Relaxed surfaces of Rb2PuO4 (I4/mmm)

Miller indices refer to the conventional cell with roughly a = 4.3 Å, c = 13.8 Å. A slab's termination, or an adsorbate's site, needn't be the most stable one. Unless it was free, the lattice is the bulk crystal's, which may come from another functional.

A (001) slab (16 O, 4 Pu and 8 Rb atoms), relaxed in r2SCAN:
28
Lattice="6.1362 0 0 0 6.1362 0 0 0 26.9323" pbc="T T F"
Rb 0 0 7.976
Rb 3.068 3.068 7.976
O 3.068 0 8.148
O 0 3.068 8.148
Pu 3.068 0 10.021
O 1.534 1.534 10.015
O 4.602 1.534 10.015
Pu 0 3.068 10.021
O 1.534 4.602 10.015
O 4.602 4.602 10.015
O 3.068 0 11.904
O 0 3.068 11.904
Rb 0 0 12.095
Rb 3.068 3.068 12.095
Rb 3.068 0 14.837
Rb 0 3.068 14.837
O 0 0 15.028
O 3.068 3.068 15.028
Pu 0 0 16.911
O 1.534 1.534 16.918
O 4.602 1.534 16.918
Pu 3.068 3.068 16.911
O 1.534 4.602 16.918
O 4.602 4.602 16.918
O 0 0 18.785
O 3.068 3.068 18.785
Rb 3.068 0 18.956
Rb 0 3.068 18.956

A (100) slab (40 O, 10 Pu and 20 Rb atoms, net moment 4.1 μB), relaxed in r2SCAN:
70
Lattice="8.6778 0 0 0 13.7781 0 0 0 24.5778" pbc="T T F"
O 2.06 0 7.885
O 6.619 0 7.884
Pu 0 0 7.976
Pu 4.339 0 7.967
O 0.001 1.876 7.962
O 4.338 1.862 7.983
Rb 0.024 4.813 8.03
Rb 4.316 4.818 8.034
Rb 0.024 8.965 8.03
Rb 4.316 8.96 8.034
O 0.001 11.902 7.962
O 4.338 11.916 7.983
O 2.171 6.889 8.12
O 6.507 6.889 8.174
O 0.001 0 10.144
O 4.338 0 10.148
Rb 2.168 2.035 10.109
Rb 6.51 2.037 10.105
O 2.169 4.988 10.129
O 6.509 4.977 10.127
Pu 2.169 6.889 10.13
O 4.4 6.889 10.14
Pu 6.509 6.889 10.135
O 8.617 6.889 10.139
O 2.169 8.79 10.129
O 6.509 8.801 10.127
Rb 2.168 11.743 10.109
Rb 6.51 11.741 10.105
O 6.509 6.889 12.214
Pu 0 0 12.289
O 2.166 0 12.289
Pu 4.339 0 12.289
O 6.512 0 12.289
O 0 1.894 12.289
O 4.339 1.895 12.289
Rb 0 4.767 12.289
Rb 4.339 4.765 12.289
Rb 0 9.012 12.289
Rb 4.339 9.013 12.289
O 0 11.884 12.289
O 4.339 11.883 12.289
O 2.169 6.889 12.363
O -0.001 0 14.433
O 4.34 0 14.43
O 6.509 4.988 14.449
O 0.061 6.889 14.439
Pu 2.169 6.889 14.443
O 4.278 6.889 14.438
Pu 6.509 6.889 14.448
O 6.509 8.79 14.449
Rb 2.168 2.037 14.473
Rb 6.51 2.035 14.468
O 2.169 4.977 14.45
O 2.169 8.801 14.45
Rb 2.168 11.741 14.473
Rb 6.51 11.743 14.468
O 2.171 6.889 16.404
Rb 4.362 4.818 16.544
Rb 8.654 4.813 16.548
O 6.507 6.889 16.458
Rb 4.362 8.96 16.544
Rb 8.654 8.965 16.548
Pu 0 0 16.602
Pu 4.339 0 16.611
O 4.34 1.862 16.595
O 8.677 1.876 16.615
O 4.34 11.916 16.595
O 8.677 11.902 16.615
O 2.059 0 16.694
O 6.618 0 16.693

A (110) slab (16 O, 4 Pu and 8 Rb atoms), relaxed in r2SCAN:
28
Lattice="6.1361 0 0 -3.0681 6.889 0 0 0 28.1724" pbc="T T F"
O 4.562 0 8.312
Rb -0.063 2.132 9.393
Rb 3.005 4.757 9.393
O 3.044 1.916 9.528
O -0.024 4.973 9.528
Pu 3.125 0 9.56
O 1.461 0 10.782
O 4.56 0 11.23
O 0.039 1.881 12.547
O 3.107 5.008 12.547
Pu 0.038 0 12.555
Rb 3.099 2.106 12.558
Rb 0.031 4.783 12.558
O 1.63 0 13.938
O 4.698 0 14.234
Pu 3.106 0 15.618
O 3.107 1.881 15.625
Rb 0.031 2.106 15.615
Rb 3.099 4.783 15.615
O 0.039 5.008 15.625
O 1.492 0 16.944
O 4.529 0 17.39
Pu 0.056 0 18.613
O -0.024 1.916 18.645
O 3.044 4.973 18.645
Rb 3.005 2.132 18.78
Rb -0.063 4.757 18.78
O 1.493 0 19.861

A (211) slab (48 O, 12 Pu and 24 Rb atoms, net moment 4 μB), relaxed in r2SCAN:
84
Lattice="7.5413 0 0 -0.0522 17.9007 0 0 0 27.4288" pbc="T T F"
O 0.662 2.18 8.037
Rb 4.434 5.546 8.363
Rb 0.574 14.589 8.371
O 3.087 13.232 8.693
O 6.94 4.477 8.77
Pu 1.173 3.782 8.929
O 6.627 11.976 8.899
Pu 4.864 12.66 8.877
O 3.002 3.196 9.014
O 6.793 16.976 9.13
O 3.072 8.2 9.231
Rb 5.703 1.742 9.334
Rb 1.693 10.735 9.637
O 1.843 5.61 9.76
O 5.536 14.402 9.773
Rb 1.822 0.365 9.973
Rb 5.639 9.112 10.253
O 4.344 11.614 10.624
O 4.474 17.088 10.591
O 0.737 8.173 10.665
Pu 2.46 7.384 10.836
Pu 6.197 16.306 10.797
O 0.719 2.973 10.856
O 0.394 15.487 11.037
O 4.208 6.625 11.072
Rb 6.878 5.484 11.514
Rb 3.063 14.567 11.497
O 6.929 0.188 11.769
O 3.119 9.212 11.935
Rb 3.169 3.887 12.023
Rb 6.862 12.921 12.064
O 1.983 11.707 12.421
O 5.824 2.823 12.49
O 5.625 15.545 12.528
O 1.9 6.579 12.552
Pu 0.014 2.082 12.736
Pu 3.734 11.038 12.714
O 1.746 1.366 13.033
O 5.476 10.332 13.01
Rb 4.404 0.269 13.425
Rb 0.573 9.247 13.453
O 4.342 12.799 13.499
O 0.65 4.043 13.929
Rb 4.42 7.595 13.975
Rb 0.589 16.573 14.004
O 7.058 6.51 14.419
O 3.247 15.476 14.395
Pu 1.259 5.804 14.715
Pu 4.978 14.76 14.693
O 6.909 1.297 14.901
O 3.093 10.263 14.877
O 6.71 14.019 14.939
O 3.009 5.135 15.008
Rb 5.672 3.921 15.365
Rb 1.824 12.955 15.406
O 1.874 7.63 15.494
O 5.605 16.654 15.66
Rb 1.93 2.275 15.932
Rb 5.656 11.357 15.915
O 4.599 1.354 16.392
O 0.785 10.217 16.357
Pu 6.337 0.536 16.632
Pu 2.533 9.458 16.593
O 4.274 13.868 16.572
O 0.648 5.228 16.805
O 4.256 8.669 16.764
O 0.466 17.654 16.838
Rb 6.895 7.73 17.176
Rb 3.171 16.477 17.456
O 6.998 2.439 17.656
O 3.15 11.232 17.669
Rb 3.3 6.107 17.792
Rb 6.831 15.1 18.095
O 1.921 8.642 18.198
O 5.689 17.766 18.299
O 1.991 13.646 18.415
O 5.908 4.866 18.53
Pu 3.819 13.059 18.5
Pu 0.129 4.182 18.552
O 1.906 3.61 18.736
O 5.594 12.365 18.659
Rb 4.419 2.253 19.058
Rb 0.559 11.296 19.066
O 4.331 14.661 19.392

A (211) slab (48 O, 12 Pu and 24 Rb atoms), relaxed in r2SCAN with the first 32 atoms held:
84
Lattice="7.5413 0 0 -0.0522 17.9007 0 0 0 27.1399" pbc="T T F"
Rb 5.649 3.947 11.504
Rb 1.852 12.897 11.504
O 1.872 7.63 11.793
O 5.617 16.581 11.793
Rb 1.892 2.363 12.082
Rb 5.637 11.314 12.082
O 4.573 1.242 12.491
O 0.777 10.192 12.491
Pu 6.293 0.522 12.754
O 0.624 4.997 12.754
Pu 2.496 9.473 12.754
O 4.369 13.948 12.754
O 4.216 8.753 13.016
O 0.419 17.703 13.016
Rb 6.897 7.631 13.426
Rb 3.1 16.582 13.426
O 6.917 2.365 13.714
O 3.12 11.315 13.714
Rb 3.141 6.048 14.003
Rb 6.885 14.998 14.003
O 5.822 4.926 14.413
O 2.025 13.877 14.413
Pu 0 4.207 14.675
O 1.872 8.682 14.675
Pu 3.745 13.157 14.675
O 5.617 17.632 14.675
O 1.72 3.487 14.938
O 5.464 12.438 14.938
Rb 4.401 2.366 15.347
Rb 0.604 11.316 15.347
O 0.624 6.049 15.636
O 4.369 14.999 15.636
O 6.958 0.608 8.052
O 3.161 9.558 8.053
Rb 3.178 4.008 8.377
Rb 6.922 12.958 8.377
O 5.703 2.891 8.79
O 1.906 11.841 8.79
Pu 7.464 2.191 8.968
Pu 3.667 11.141 8.968
O 1.738 1.586 9.081
O 5.482 10.537 9.081
O 1.801 6.455 9.214
O 5.546 15.405 9.214
Rb 4.442 0.168 9.313
Rb 0.645 9.119 9.312
O 0.57 3.955 9.898
O 4.315 12.905 9.898
Rb 4.324 7.721 9.96
Rb 0.527 16.671 9.96
O 7.042 6.54 10.692
O 3.245 15.49 10.691
O 6.929 1.321 10.896
Pu 1.21 5.788 10.894
O 3.132 10.272 10.896
Pu 4.955 14.738 10.894
O 2.927 5.015 11.151
O 6.672 13.965 11.151
Rb 0.652 0.755 15.905
Rb 4.397 9.703 15.906
O 7.056 8.705 16.343
O 3.259 17.656 16.344
Pu 1.288 7.924 16.6
Pu 5.033 16.875 16.6
O 6.916 3.565 16.705
O 3.118 12.514 16.705
O 3.044 7.159 16.771
O 6.788 16.11 16.77
Rb 5.697 6.189 17.175
Rb 1.901 15.14 17.174
O 5.719 0.901 17.639
O 1.92 9.851 17.638
Rb 2.005 4.648 17.804
Rb 5.749 13.597 17.804
O 0.618 7.177 18.301
O 4.365 16.128 18.302
Pu 6.407 2.628 18.524
O 4.651 3.328 18.511
Pu 2.607 11.579 18.523
O 0.851 12.279 18.509
O 0.636 2.036 18.715
O 4.377 10.986 18.715
Rb 3.166 0.701 18.985
Rb 6.908 9.653 18.984

A (112) slab (16 O, 4 Pu and 8 Rb atoms), relaxed in r2SCAN:
28
Lattice="6.1362 0 0 0 7.5413 0 0 0 27.1107" pbc="T T F"
O 1.524 0.681 8.319
Rb 0.092 3.087 8.418
O 3.072 2.899 8.585
Pu 3.003 1.22 9.426
O 3.087 7.039 10.237
Rb 0.053 6.86 10.269
O 4.697 1.758 10.514
O 1.568 1.946 10.952
Rb 3.062 4.403 11.223
O 6.136 4.204 11.339
Pu 6.1 2.496 12.156
O 6.065 0.777 12.946
Rb 3.039 0.591 13.048
O 4.525 3.063 13.402
O 1.457 3.179 13.711
Rb 6.107 5.651 14.064
O 2.997 5.465 14.167
Pu 3.032 3.746 14.956
O 3.067 2.038 15.773
Rb 6.13 1.839 15.889
O 4.636 4.296 16.161
O 1.629 4.484 16.598
Rb 3.121 6.924 16.844
O 0.019 6.745 16.876
Pu 6.071 5.022 17.686
O 0.003 3.343 18.527
Rb 3.16 3.155 18.694
O 4.592 5.561 18.793

A (310) slab (32 O, 8 Pu and 16 Rb atoms, net moment 4 μB), relaxed in r2SCAN with the first 16 atoms held:
56
Lattice="9.7224 0 0 -0.0404 9.7223 0 0 0 26.8767" pbc="T T F"
O 1.452 1.458 12.066
O 6.293 6.32 12.066
Rb 8.255 1.462 12.752
O 6.175 3.533 12.752
Pu 4.841 4.861 12.752
O 3.507 6.19 12.752
Rb 1.428 8.261 12.752
O 3.389 3.403 13.438
O 8.23 8.264 13.438
O 3.27 0.616 14.124
Pu 1.936 1.945 14.124
O 0.603 3.273 14.124
Rb 8.245 5.344 14.124
Rb 5.31 8.267 14.124
O 0.484 0.486 14.81
O 5.325 5.347 14.81
O 0.497 0.499 8.299
O 5.197 2.596 8.649
O 2.575 5.207 8.649
Rb 7.384 0.512 8.728
Pu 3.828 3.844 8.681
Rb 0.482 7.386 8.728
O 2.456 2.466 9.484
O 7.345 7.375 9.457
Pu 0.994 0.998 10.071
O 9.35 2.323 10.122
Rb 7.379 4.452 10.09
Rb 4.421 7.397 10.09
O 2.284 9.36 10.122
O 4.471 4.49 10.616
O 9.257 9.296 10.757
Rb 4.398 1.437 11.388
Rb 1.419 4.404 11.388
O 9.136 6.445 11.376
Pu 7.767 7.8 11.378
O 6.407 9.162 11.376
Rb 5.354 2.419 15.444
Rb 2.396 5.364 15.444
O 7.359 0.369 15.508
O 0.339 7.361 15.508
Pu 8.695 8.731 15.501
O 2.439 2.449 16.174
O 7.257 7.287 16.414
Rb 9.24 2.312 16.938
O 7.137 4.501 16.904
Pu 5.777 5.801 16.855
O 4.472 7.156 16.904
Rb 2.274 9.249 16.938
O 9.131 9.169 17.404
O 4.21 4.228 17.679
Rb 9.39 6.352 18.043
Rb 6.313 9.416 18.043
O 4.246 1.613 18.227
Pu 2.915 2.927 18.228
O 1.595 4.253 18.227
O 1.686 1.693 18.82

A (116) slab (24 O, 6 Pu and 12 Rb atoms), relaxed in r2SCAN:
42
Lattice="6.1362 0 0 0 11.4968 0 0 0 28.4092" pbc="T T F"
Rb 6.036 8.724 7.927
O 3.046 8.593 8.104
O 4.593 6.471 8.85
Pu 3.12 7.447 9.609
Rb 3.079 11.116 9.795
O 6.133 10.95 9.975
O 1.438 8.424 10.352
O 4.544 8.77 10.632
O 3.038 6.261 11.106
Rb 6.063 6.145 11.259
Pu 0.021 9.819 11.472
Rb 0.019 1.974 11.641
O 3.075 1.857 11.809
O 1.597 10.926 12.33
O 4.665 11.099 12.495
O 0.051 8.661 12.961
Rb 3.087 8.566 13.13
Pu 3.095 0.757 13.322
Rb 3.081 4.464 13.358
O 0.04 4.383 13.558
O 1.551 1.948 14.15
O 4.62 2.079 14.259
O 3.108 11.141 14.851
Pu 0.027 3.27 15.086
Rb 0.013 11.061 15.051
Rb 0.019 6.958 15.279
O 3.119 6.862 15.448
O 1.597 4.425 15.914
O 4.665 4.598 16.079
O 0.007 2.17 16.599
Rb 3.087 2.053 16.768
Pu 3.089 5.705 16.937
Rb 2.995 9.38 17.151
O 6.106 9.263 17.304
O 1.477 6.754 17.778
O 4.506 7.099 18.057
O 3.064 4.574 18.434
Rb 0.012 4.408 18.614
Pu 0.052 8.076 18.8
O 1.525 9.053 19.559
O 6.114 6.931 20.305
Rb 2.968 6.8 20.482
